Relaxed structures from a DFT study of these cases:
- a Si dangling bond (backed by three O) with added H near the interface of SiO2 on Si(001) (model 3)
- a Si dangling bond (backed by three O) near the interface of SiO2 on Si(001) (model 3)

They can include metastable forms and reference structures, such as a clean host or a free molecule. Learned potentials proposed many of the starting structures, and made any amorphous part.

A periodic cell (H7O69Si133, charge +1), relaxed in HSE06:
209
Lattice="10.8886 0 0 0 10.8886 0 0.5359 0.1607 30.0152" pbc="T T T"
O 2.815 8.19 0.163
O 8.318 2.709 0.256
Si 1.665 7.099 0.622
Si 3.93 9.312 0.649
Si 1.293 1.283 0.738
Si 4.397 4.12 0.654
Si 7.246 1.57 0.782
Si 9.434 3.775 0.842
Si 7.457 7.383 0.792
Si 9.142 9.108 0.763
Si 2.825 5.423 1.872
Si 2.827 0.027 1.99
Si 8.329 5.521 1.981
Si 0.092 8.209 1.976
Si 5.58 8.213 1.959
Si 5.672 2.773 2.065
Si 8.296 10.852 2.106
Si 0.047 2.622 2.184
Si 4.225 1.389 3.338
Si 1.49 4.092 3.332
Si 4.225 6.772 3.28
Si 6.982 4.169 3.405
Si 9.717 6.795 3.385
Si 1.452 9.566 3.361
Si 6.84 9.573 3.418
Si 9.629 1.274 3.526
Si 2.852 8.159 4.647
Si 2.856 2.744 4.698
Si 0.165 5.44 4.742
Si 5.561 5.475 4.73
Si 8.28 8.174 4.692
Si 5.532 0.049 4.771
Si 8.291 2.745 4.762
Si 0.143 10.854 4.822
Si 1.503 1.384 6.094
Si 6.914 1.401 6.112
Si 4.209 4.102 6.078
Si 9.68 4.084 6.098
Si 1.52 6.821 6.07
Si 6.931 6.832 6.084
Si 4.174 9.527 6.066
Si 9.627 9.503 6.111
Si 2.862 5.465 7.446
Si 8.299 5.451 7.426
Si 5.559 8.195 7.434
Si 11.017 8.153 7.432
Si 2.84 10.895 7.44
Si 8.284 10.907 7.448
Si 0.138 2.727 7.462
Si 5.561 2.757 7.452
Si 4.201 1.383 8.781
Si 9.649 1.37 8.821
Si 1.502 4.094 8.802
Si 6.942 4.104 8.803
Si 4.217 6.83 8.815
Si 9.665 6.796 8.789
Si 1.468 9.535 8.79
Si 6.909 9.56 8.804
Si 11.023 5.44 10.149
Si 8.285 8.164 10.11
Si 5.548 0.054 10.151
Si 2.868 2.738 10.156
Si 8.284 2.74 10.178
Si 5.593 5.466 10.16
Si 2.834 8.197 10.16
Si 11.012 10.886 10.164
Si 1.511 1.363 11.499
Si 6.883 1.406 11.542
Si 4.241 4.1 11.517
Si 9.667 4.1 11.524
Si 1.493 6.794 11.507
Si 6.955 6.826 11.516
Si 9.62 9.508 11.48
Si 4.181 9.599 11.504
Si 11.049 2.72 12.831
Si 10.956 8.115 12.825
Si 5.569 8.235 12.791
Si 8.226 10.853 12.809
Si 2.906 5.47 12.864
Si 8.313 5.464 12.895
Si 2.844 10.936 12.927
Si 5.557 2.785 12.963
Si 9.616 1.328 14.069
Si 1.425 9.469 14.129
Si 1.55 4.073 14.179
Si 4.27 6.91 14.183
Si 6.873 9.533 14.232
Si 6.958 4.172 14.316
Si 9.648 6.805 14.302
Si 4.198 1.417 14.352
Si 10.863 10.752 15.41
Si 8.36 2.684 15.501
Si 11.095 5.404 15.542
Si 2.808 8.19 15.506
Si 5.749 5.768 15.621
Si 8.217 8.174 15.617
Si 3.032 2.995 15.694
Si 5.574 10.911 15.654
O 0.983 0.784 16.313
Si 10.087 3.672 16.729
Si 4.197 4.639 16.817
Si 7.257 1.157 16.899
Si 1.777 6.565 16.854
Si 4.002 9.642 16.876
Si 9.351 9.731 16.864
O 2.326 2.638 17.184
Si 6.882 7.121 17.24
Si 0.809 2.07 17.264
O 2.995 5.61 17.395
O 8.338 10.913 17.415
H 3.105 10.571 17.616
O 4.987 4 18.095
H 9.679 4.075 18.088
O 6.734 1.995 18.208
O 1.041 7.186 18.172
O 9.964 8.983 18.199
Si 5.365 8.535 18.369
O 0.396 1.544 18.74
Si 6.273 3.403 18.844
O 7.516 4.448 18.915
O 9.526 6.427 18.939
Si 10.585 7.662 18.907
Si 7.95 6.015 19.11
O 5.981 9.799 19.255
O 4.754 7.516 19.525
Si 10.873 1.252 20.24
O 5.764 3.126 20.348
O 11.014 8.098 20.412
O 9.279 1.166 20.529
O 7.695 6.314 20.709
Si 5.627 10.376 20.722
O 0.644 10.743 20.722
O 4.633 0.765 20.759
O 0.557 2.492 21.135
O 3.204 2.89 21.105
Si 4.56 7.656 21.122
Si 4.716 2.304 21.227
Si 10.882 9.395 21.352
O 6.991 10.887 21.404
O 1.55 4.945 21.493
O 3.032 7.236 21.475
O 4.89 9.187 21.547
Si 8.554 0.209 21.632
Si 1.786 3.364 21.619
O 9.303 9.668 21.603
O 5.505 6.675 21.984
Si 7.006 6.105 22.158
Si 2.327 6.101 22.355
O 6.965 4.543 22.623
O 5.206 2.502 22.754
O 0.737 9.157 22.759
O 8.766 0.896 23.076
O 3.447 5.23 23.137
O 1.702 2.966 23.317
O 7.72 6.934 23.354
O 1.344 6.718 23.457
H 0.95 2.449 23.632
Si 6.207 3.478 23.58
Si 0.641 8.089 23.962
H 2.14 3.481 24.105
O 10.009 7.741 24.272
O 7.218 2.539 24.409
Si 8.086 1.178 24.509
O 5.325 4.314 24.655
Si 3.937 5.109 24.665
Si 8.569 7.208 24.705
O 7.175 10.795 24.944
O 2.714 4.159 25.266
O 1.35 8.677 25.262
O 4.038 6.536 25.364
O 9.333 1.449 25.506
O 8.728 5.811 25.522
O 7.928 8.356 25.657
O 5.42 8.81 25.736
Si 6.862 9.543 25.942
H 2.845 10.604 25.892
O 0.753 2.679 26.105
Si 2.136 9.445 26.449
Si 4.531 7.649 26.45
Si 2.015 3.555 26.635
Si 10.146 2.233 26.655
O 9.373 3.618 26.977
Si 8.968 5.196 27.003
O 3.218 8.376 27.047
O 3.117 2.628 27.333
O 5.28 4.151 27.422
O 6.901 10.178 27.432
O 5.388 6.822 27.548
O 1.595 4.786 27.554
O 1.083 9.964 27.555
O 10.176 6.033 27.706
O 5.355 1.442 27.76
O 7.592 5.352 27.819
O 10.367 1.191 27.866
Si 4.567 2.821 28.037
Si 6.015 5.435 28.118
Si 6.14 0.228 28.516
Si 0.567 5.528 28.574
Si 11.023 10.767 28.592
O 9.915 9.753 29.196
O 1.395 6.701 29.299
O 5.092 10.189 29.323
H 7.708 7.3 29.374
O 7.208 0.935 29.486
O 4.394 3.134 29.608
O 10.903 4.434 29.607
O 5.768 5.346 29.715
H 2.371 2.378 29.765
O 0.963 0.354 29.881

A periodic cell (H7O69Si133, net moment 1 μB), relaxed in HSE06:
209
Lattice="10.8886 0 0 0 10.8886 0 0.5359 0.1607 30.0152" pbc="T T T"
O 2.823 8.182 0.184
O 8.319 2.704 0.281
Si 4.408 4.112 0.65
Si 1.668 7.091 0.632
Si 1.294 1.275 0.735
Si 3.94 9.305 0.654
Si 7.25 1.559 0.796
Si 7.467 7.376 0.806
Si 9.155 9.101 0.771
Si 9.435 3.77 0.861
Si 2.833 5.41 1.875
Si 2.83 0.02 1.994
Si 8.33 5.514 2.001
Si 0.099 8.199 1.991
Si 5.586 8.205 1.97
Si 5.675 2.767 2.073
Si 8.304 10.842 2.118
Si 0.052 2.609 2.193
Si 4.228 1.38 3.345
Si 1.496 4.081 3.337
Si 4.23 6.76 3.287
Si 6.983 4.158 3.419
Si 9.723 6.786 3.4
Si 1.46 9.558 3.371
Si 6.847 9.563 3.429
Si 9.636 1.263 3.537
Si 2.86 2.733 4.708
Si 5.563 5.465 4.742
Si 2.858 8.148 4.655
Si 8.285 8.163 4.705
Si 5.536 0.039 4.779
Si 8.296 2.733 4.773
Si 0.172 5.427 4.752
Si 0.148 10.842 4.832
Si 1.507 1.372 6.104
Si 6.919 1.389 6.122
Si 4.212 4.09 6.089
Si 9.686 4.072 6.109
Si 1.526 6.809 6.08
Si 6.935 6.82 6.095
Si 4.179 9.515 6.075
Si 9.633 9.491 6.123
Si 8.303 5.438 7.435
Si 0.134 8.14 7.443
Si 5.563 8.182 7.445
Si 2.842 10.88 7.449
Si 0.142 2.712 7.473
Si 5.566 2.745 7.463
Si 2.866 5.453 7.458
Si 8.288 10.895 7.46
Si 4.202 1.369 8.788
Si 9.653 1.357 8.834
Si 1.507 4.078 8.812
Si 6.947 4.091 8.815
Si 4.222 6.817 8.828
Si 9.67 6.781 8.798
Si 1.474 9.52 8.803
Si 6.912 9.547 8.813
Si 8.288 8.149 10.118
Si 2.873 2.723 10.168
Si 8.289 2.727 10.192
Si 11.027 5.422 10.158
Si 5.598 5.452 10.173
Si 2.839 8.181 10.175
Si 5.547 10.928 10.157
Si 11.017 10.872 10.177
Si 1.517 1.35 11.512
Si 6.876 1.395 11.546
Si 4.245 4.085 11.531
Si 9.675 4.086 11.541
Si 1.499 6.77 11.517
Si 6.962 6.812 11.528
Si 9.623 9.491 11.488
Si 4.188 9.585 11.519
Si 11.058 2.705 12.849
Si 10.957 8.087 12.826
Si 5.576 8.218 12.806
Si 8.214 10.836 12.802
Si 2.909 5.447 12.883
Si 8.319 5.451 12.911
Si 2.849 10.921 12.941
Si 5.56 2.772 12.98
Si 9.6 1.31 14.054
Si 1.43 9.435 14.122
Si 1.56 4.051 14.212
Si 4.279 6.888 14.196
Si 6.881 9.519 14.244
Si 6.964 4.16 14.332
Si 9.656 6.79 14.32
Si 4.198 1.407 14.372
Si 10.876 10.748 15.376
Si 8.377 2.673 15.507
Si 2.815 8.172 15.51
Si 11.101 5.389 15.565
Si 5.76 5.757 15.644
Si 8.245 8.182 15.633
Si 3.036 2.969 15.746
Si 5.58 10.899 15.661
O 1.046 0.865 16.116
Si 10.105 3.648 16.753
Si 7.265 1.152 16.902
Si 4.21 4.624 16.852
Si 1.785 6.557 16.872
Si 4.005 9.628 16.878
Si 9.388 9.749 16.882
Si 0.81 2.011 17.234
O 2.325 2.603 17.231
Si 6.902 7.125 17.255
O 3.006 5.604 17.405
O 8.341 10.906 17.409
H 3.095 10.562 17.595
O 5.012 4.007 18.125
H 9.692 4.043 18.11
O 6.749 2.004 18.193
O 1.056 7.198 18.177
O 9.984 8.986 18.204
Si 5.371 8.536 18.383
O 11.18 1.255 18.564
Si 6.305 3.404 18.867
O 7.548 4.453 18.897
O 9.547 6.44 18.947
Si 10.608 7.675 18.932
Si 7.977 6.015 19.13
O 5.982 9.813 19.236
O 4.764 7.52 19.53
Si 10.911 1.241 20.15
O 5.84 3.112 20.369
O 11.043 8.128 20.421
O 9.325 1.179 20.524
O 4.666 0.783 20.747
O 0.664 2.594 20.718
O 7.715 6.3 20.721
Si 5.649 10.395 20.716
O 0.692 10.769 20.734
O 3.258 2.952 21.003
Si 4.564 7.667 21.135
Si 4.718 2.33 21.219
O 1.599 4.948 21.439
Si 10.929 9.429 21.372
O 7.036 10.878 21.363
O 3.046 7.246 21.486
O 4.91 9.203 21.534
Si 8.592 0.234 21.628
Si 1.797 3.33 21.589
O 9.349 9.695 21.62
O 5.533 6.701 21.982
Si 7.016 6.105 22.175
Si 2.339 6.069 22.337
O 6.955 4.551 22.641
O 5.212 2.503 22.751
O 0.776 9.158 22.773
O 8.744 0.915 23.075
O 1.577 2.792 23.091
H 9.89 4.236 23.111
O 3.483 5.254 23.138
O 1.354 6.704 23.439
O 7.741 6.938 23.362
Si 6.192 3.479 23.595
H 2.002 3.225 23.835
Si 0.669 8.069 23.956
O 10.031 7.742 24.278
O 7.209 2.546 24.428
Si 8.088 1.194 24.513
O 5.32 4.311 24.675
Si 3.922 5.104 24.672
Si 8.592 7.212 24.71
O 7.177 10.803 24.954
O 2.733 4.213 25.332
O 1.369 8.642 25.274
O 4.074 6.55 25.353
O 9.315 1.441 25.534
O 8.734 5.821 25.541
O 7.949 8.363 25.66
O 5.438 8.817 25.757
Si 6.881 9.549 25.943
H 2.846 10.597 25.893
O 0.761 2.68 26.185
Si 4.544 7.644 26.448
Si 2.147 9.433 26.446
Si 2.036 3.561 26.634
Si 10.155 2.229 26.657
O 9.362 3.608 26.999
Si 8.979 5.187 27.01
O 3.237 8.377 27.061
O 3.133 2.619 27.347
O 5.316 4.137 27.443
O 6.926 10.17 27.446
O 1.629 4.763 27.62
O 5.394 6.819 27.564
O 1.091 9.948 27.562
O 10.193 6.018 27.717
O 5.373 1.433 27.777
O 7.612 5.367 27.845
O 10.346 1.173 27.879
Si 4.579 2.814 28.035
Si 6.031 5.435 28.123
Si 6.156 0.218 28.52
Si 0.581 5.515 28.586
Si 11.026 10.76 28.584
O 9.93 9.738 29.211
O 1.387 6.704 29.324
O 5.109 10.179 29.336
H 7.719 7.29 29.391
O 7.216 0.916 29.511
O 4.411 3.121 29.616
O 10.904 4.446 29.645
O 5.777 5.346 29.727
H 2.384 2.379 29.779
O 0.968 0.347 29.881

A periodic cell (H7O69Si133, charge -1), relaxed in HSE06:
209
Lattice="10.8886 0 0 0 10.8886 0 0.5359 0.1607 30.0152" pbc="T T T"
O 2.841 8.219 0.194
O 8.338 2.726 0.275
Si 4.504 4.142 0.613
Si 1.668 7.149 0.641
Si 3.969 9.335 0.643
Si 1.316 1.309 0.665
Si 7.291 1.565 0.793
Si 9.452 3.804 0.831
Si 7.505 7.419 0.81
Si 9.199 9.14 0.772
Si 2.877 5.439 1.818
Si 2.838 0.055 1.964
Si 8.351 5.541 1.992
Si 0.128 8.247 2.025
Si 5.614 8.238 1.965
Si 0.082 2.638 2.149
Si 5.711 2.781 2.071
Si 8.347 10.871 2.13
Si 4.242 1.405 3.326
Si 1.53 4.112 3.294
Si 4.248 6.787 3.266
Si 7.007 4.186 3.414
Si 9.739 6.814 3.397
Si 1.489 9.607 3.378
Si 6.872 9.595 3.425
Si 9.676 1.307 3.526
Si 2.88 8.176 4.644
Si 2.875 2.764 4.687
Si 0.2 5.448 4.728
Si 5.576 5.492 4.728
Si 8.299 8.189 4.702
Si 5.548 0.067 4.767
Si 8.322 2.765 4.765
Si 0.171 10.884 4.836
Si 1.526 1.411 6.103
Si 6.934 1.419 6.107
Si 4.223 4.119 6.075
Si 9.709 4.103 6.099
Si 1.54 6.837 6.064
Si 6.944 6.847 6.088
Si 4.196 9.542 6.068
Si 9.647 9.524 6.113
Si 5.575 2.771 7.449
Si 2.874 5.479 7.447
Si 8.315 5.464 7.425
Si 0.143 8.165 7.431
Si 5.572 8.207 7.441
Si 2.855 10.908 7.442
Si 0.152 2.743 7.472
Si 8.295 10.921 7.45
Si 4.212 1.398 8.782
Si 9.657 1.384 8.826
Si 1.513 4.11 8.809
Si 6.952 4.117 8.804
Si 4.225 6.843 8.821
Si 9.675 6.811 8.79
Si 1.479 9.546 8.793
Si 6.919 9.574 8.808
Si 8.29 8.174 10.114
Si 5.55 0.064 10.153
Si 2.874 2.748 10.161
Si 8.285 2.749 10.186
Si 11.026 5.45 10.154
Si 5.598 5.474 10.164
Si 2.837 8.204 10.169
Si 11.017 10.894 10.167
Si 1.512 1.373 11.504
Si 6.875 1.416 11.548
Si 4.242 4.109 11.526
Si 9.668 4.11 11.531
Si 1.493 6.798 11.517
Si 6.955 6.836 11.52
Si 9.623 9.517 11.485
Si 4.182 9.611 11.51
Si 11.045 2.725 12.839
Si 10.95 8.115 12.831
Si 5.563 8.239 12.796
Si 8.213 10.857 12.807
Si 2.9 5.468 12.879
Si 8.307 5.47 12.903
Si 2.838 10.943 12.936
Si 5.545 2.79 12.978
Si 9.597 1.334 14.063
Si 1.42 9.467 14.131
Si 1.542 4.069 14.202
Si 4.26 6.916 14.19
Si 6.868 9.535 14.237
Si 6.948 4.179 14.323
Si 9.637 6.812 14.313
Si 4.177 1.426 14.374
Si 10.852 10.758 15.395
Si 8.355 2.694 15.505
Si 2.801 8.197 15.52
Si 11.083 5.409 15.551
Si 5.731 5.77 15.628
Si 8.206 8.179 15.633
Si 5.563 10.912 15.652
Si 2.99 2.976 15.75
O 0.993 0.84 16.215
Si 10.079 3.677 16.743
Si 4.175 4.637 16.827
Si 7.243 1.162 16.894
Si 1.756 6.576 16.87
Si 4.003 9.647 16.89
Si 9.35 9.742 16.874
O 2.277 2.623 17.237
Si 0.757 2.034 17.282
Si 6.865 7.117 17.256
O 2.979 5.62 17.391
O 8.319 10.916 17.395
H 3.091 10.591 17.59
O 4.992 4.012 18.079
H 9.667 4.098 18.092
O 6.715 2.001 18.184
O 1.013 7.197 18.173
O 9.952 8.986 18.194
Si 5.35 8.533 18.4
O 11.091 1.36 18.638
Si 6.267 3.405 18.85
O 7.521 4.44 18.871
Si 10.568 7.678 18.939
O 9.501 6.448 18.951
Si 7.935 6.003 19.133
O 6 9.775 19.266
O 4.699 7.515 19.513
Si 10.806 1.255 20.225
O 5.758 3.134 20.334
O 11.003 8.132 20.42
O 9.232 1.155 20.626
O 4.65 0.779 20.665
O 7.646 6.265 20.711
Si 5.61 10.377 20.733
O 0.62 10.768 20.725
O 0.529 2.587 20.866
O 3.159 2.898 20.919
Si 4.479 7.661 21.125
Si 4.638 2.319 21.165
Si 10.893 9.423 21.394
O 6.975 10.821 21.447
O 1.53 4.888 21.511
O 2.973 7.188 21.452
O 4.783 9.211 21.502
Si 1.761 3.276 21.647
Si 8.53 0.188 21.749
O 9.314 9.661 21.662
O 5.486 6.745 21.97
Si 6.948 6.104 22.18
Si 2.286 6.036 22.367
O 5.095 2.494 22.69
O 6.819 4.563 22.653
O 0.796 9.168 22.763
O 8.698 0.808 23.214
O 1.839 2.72 23.152
O 3.453 5.266 23.156
O 7.735 6.939 23.313
O 1.292 6.704 23.433
Si 6.066 3.445 23.574
H 1.066 2.58 23.71
Si 0.658 8.089 23.963
O 9.998 7.839 24.243
O 7.097 2.495 24.324
Si 7.892 1.117 24.605
O 5.183 4.186 24.697
Si 3.852 5.086 24.702
Si 8.577 7.245 24.669
O 6.878 10.743 24.863
H 10.764 1.988 24.982
O 4.199 6.535 25.308
O 1.394 8.621 25.274
O 2.624 4.424 25.481
O 8.769 5.864 25.478
O 7.887 8.376 25.597
O 5.366 8.802 25.849
O 8.811 1.27 25.872
Si 6.804 9.533 25.93
H 2.941 10.46 26.018
Si 10.206 2.151 26.376
Si 4.572 7.553 26.491
Si 2.187 9.303 26.512
O 9.312 3.556 26.715
O 0.798 2.942 26.788
Si 2.15 3.706 26.848
Si 9.109 5.125 26.886
O 3.212 8.176 27.113
O 3.353 2.713 27.28
O 6.972 10.123 27.44
O 5.624 4.091 27.456
O 10.428 5.886 27.514
O 10.441 1.022 27.623
O 5.492 6.757 27.573
O 1.153 9.771 27.654
O 5.491 1.415 27.771
O 7.832 5.446 27.861
Si 4.767 2.832 28.002
O 2.027 4.902 27.957
Si 6.247 5.429 28.125
Si 6.239 0.191 28.508
Si 11.058 10.745 28.499
Si 0.697 5.547 28.596
O 9.958 9.77 29.228
O 5.157 10.181 29.33
O 1.258 6.841 29.406
H 7.764 7.352 29.391
O 7.276 0.862 29.547
O 4.542 3.142 29.586
O 10.9 4.519 29.636
O 5.952 5.345 29.737
O 0.981 0.418 29.799
H 2.483 2.427 29.77

A periodic cell (H7O69Si133, charge -1), relaxed in HSE06:
209
Lattice="10.8886 0 0 0 10.8886 0 0.5359 0.1607 30.0152" pbc="T T T"
O 2.832 8.187 0.188
O 8.313 2.712 0.305
Si 4.41 4.106 0.612
Si 1.677 7.09 0.616
Si 3.951 9.311 0.642
Si 1.296 1.28 0.717
Si 7.253 1.558 0.81
Si 7.474 7.382 0.808
Si 9.166 9.105 0.762
Si 9.417 3.785 0.89
Si 2.842 5.407 1.858
Si 2.832 0.025 1.982
Si 8.313 5.522 2.025
Si 0.106 8.195 1.984
Si 5.591 8.209 1.967
Si 5.665 2.769 2.064
Si 8.316 10.84 2.121
Si 0.055 2.61 2.187
Si 4.228 1.38 3.341
Si 1.503 4.082 3.328
Si 4.233 6.758 3.278
Si 6.967 4.157 3.424
Si 9.726 6.79 3.402
Si 1.464 9.559 3.361
Si 6.855 9.563 3.428
Si 9.645 1.264 3.537
Si 2.862 8.147 4.647
Si 2.861 2.734 4.704
Si 0.178 5.427 4.747
Si 5.557 5.467 4.746
Si 8.29 8.165 4.709
Si 5.54 0.04 4.775
Si 8.296 2.734 4.768
Si 0.155 10.84 4.83
Si 1.511 1.371 6.102
Si 6.922 1.389 6.12
Si 4.21 4.09 6.091
Si 9.689 4.072 6.104
Si 1.53 6.81 6.076
Si 6.938 6.819 6.095
Si 4.183 9.514 6.07
Si 9.638 9.493 6.124
Si 8.307 5.437 7.434
Si 0.138 8.139 7.442
Si 5.566 8.183 7.444
Si 2.847 10.879 7.446
Si 0.144 2.712 7.471
Si 5.569 2.745 7.462
Si 2.866 5.453 7.459
Si 8.291 10.896 7.46
Si 4.207 1.368 8.787
Si 9.657 1.357 8.834
Si 1.509 4.077 8.812
Si 6.951 4.09 8.814
Si 4.226 6.816 8.827
Si 9.674 6.779 8.797
Si 1.479 9.519 8.802
Si 6.916 9.546 8.813
Si 8.293 8.147 10.118
Si 2.877 2.722 10.168
Si 8.293 2.727 10.193
Si 11.03 5.421 10.16
Si 5.602 5.451 10.173
Si 2.844 8.18 10.175
Si 5.551 10.927 10.157
Si 11.021 10.87 10.176
Si 1.521 1.348 11.512
Si 6.881 1.393 11.547
Si 4.25 4.083 11.532
Si 9.678 4.084 11.543
Si 1.504 6.768 11.519
Si 6.967 6.81 11.529
Si 9.628 9.489 11.489
Si 4.192 9.583 11.519
Si 10.962 8.085 12.829
Si 5.581 8.216 12.807
Si 8.218 10.834 12.803
Si 11.062 2.703 12.851
Si 2.913 5.444 12.885
Si 8.324 5.449 12.914
Si 2.853 10.92 12.941
Si 5.566 2.771 12.982
Si 9.604 1.307 14.056
Si 1.435 9.434 14.124
Si 1.565 4.047 14.215
Si 4.286 6.884 14.196
Si 6.889 9.515 14.246
Si 6.971 4.157 14.337
Si 9.661 6.787 14.324
Si 4.203 1.405 14.372
Si 10.883 10.749 15.381
Si 8.388 2.672 15.513
Si 2.822 8.169 15.508
Si 11.105 5.382 15.57
Si 5.768 5.756 15.646
Si 8.251 8.179 15.637
Si 3.039 2.964 15.749
Si 5.585 10.896 15.66
O 1.052 0.879 16.1
Si 10.12 3.639 16.766
Si 7.269 1.151 16.905
Si 4.217 4.619 16.853
Si 1.79 6.555 16.874
Si 4.014 9.623 16.876
Si 9.398 9.747 16.888
O 2.336 2.594 17.229
Si 0.821 1.995 17.257
Si 6.911 7.119 17.262
O 3.013 5.603 17.392
O 8.344 10.901 17.397
H 3.096 10.561 17.575
O 5.028 4.002 18.11
H 9.692 4.048 18.113
O 6.754 2.003 18.187
O 1.061 7.205 18.167
O 9.987 8.975 18.199
Si 5.377 8.531 18.386
O 11.181 1.213 18.556
Si 6.309 3.398 18.88
O 7.556 4.448 18.879
O 9.557 6.436 18.932
Si 10.617 7.671 18.942
Si 7.992 6.001 19.141
O 5.996 9.809 19.218
O 4.76 7.514 19.514
Si 10.952 1.256 20.169
O 5.849 3.114 20.371
O 11.049 8.128 20.42
O 9.353 1.167 20.519
O 4.696 0.786 20.715
O 0.712 2.607 20.668
O 7.741 6.278 20.727
Si 5.663 10.396 20.707
O 0.717 10.757 20.725
O 3.267 2.951 20.986
Si 4.55 7.663 21.129
Si 4.703 2.333 21.222
O 7.064 10.846 21.34
O 1.624 4.922 21.415
Si 10.955 9.432 21.381
O 3.042 7.234 21.468
O 4.906 9.203 21.506
Si 8.614 0.231 21.623
O 9.375 9.693 21.635
Si 1.805 3.274 21.723
O 5.559 6.722 21.953
Si 7.021 6.101 22.181
Si 2.348 6.02 22.318
O 5.27 2.458 22.736
O 6.948 4.557 22.657
O 0.8 9.143 22.776
O 8.74 0.918 23.067
O 3.553 5.299 23.112
O 1.666 2.83 23.184
O 1.388 6.689 23.435
O 7.749 6.944 23.36
Si 6.189 3.463 23.599
H 10.527 3.68 23.641
H 9.854 4.003 23.743
Si 0.697 8.04 23.947
O 10.052 7.723 24.27
O 7.231 2.562 24.445
Si 8.111 1.212 24.51
Si 3.939 5.128 24.647
O 5.3 4.264 24.683
Si 8.61 7.212 24.702
O 7.203 10.821 24.968
O 4.216 6.599 25.274
O 1.37 8.621 25.281
O 9.337 1.431 25.536
O 2.748 4.43 25.452
O 8.726 5.826 25.547
O 7.979 8.372 25.655
O 5.47 8.865 25.798
H 2.866 10.575 25.891
Si 6.925 9.566 25.95
O 0.79 2.682 26.194
Si 4.591 7.649 26.425
Si 2.169 9.407 26.435
Si 10.191 2.231 26.635
Si 2.066 3.572 26.6
O 9.377 3.598 27.004
Si 9.008 5.179 26.998
O 3.261 8.344 27.044
O 3.192 2.609 27.264
O 5.392 4.125 27.439
O 6.991 10.173 27.467
O 5.428 6.817 27.559
O 1.125 9.923 27.575
O 1.648 4.653 27.736
O 10.243 6.003 27.683
O 5.414 1.428 27.776
O 10.373 1.166 27.867
O 7.662 5.38 27.874
Si 4.609 2.813 27.988
Si 6.073 5.438 28.111
Si 6.188 0.213 28.515
Si 0.599 5.498 28.591
Si 11.049 10.755 28.564
O 9.947 9.738 29.208
O 1.402 6.708 29.313
O 5.132 10.174 29.329
H 7.728 7.284 29.396
O 7.226 0.904 29.537
O 4.411 3.125 29.577
O 10.865 4.513 29.7
O 5.795 5.347 29.72
H 2.39 2.384 29.763
O 0.976 0.339 29.881
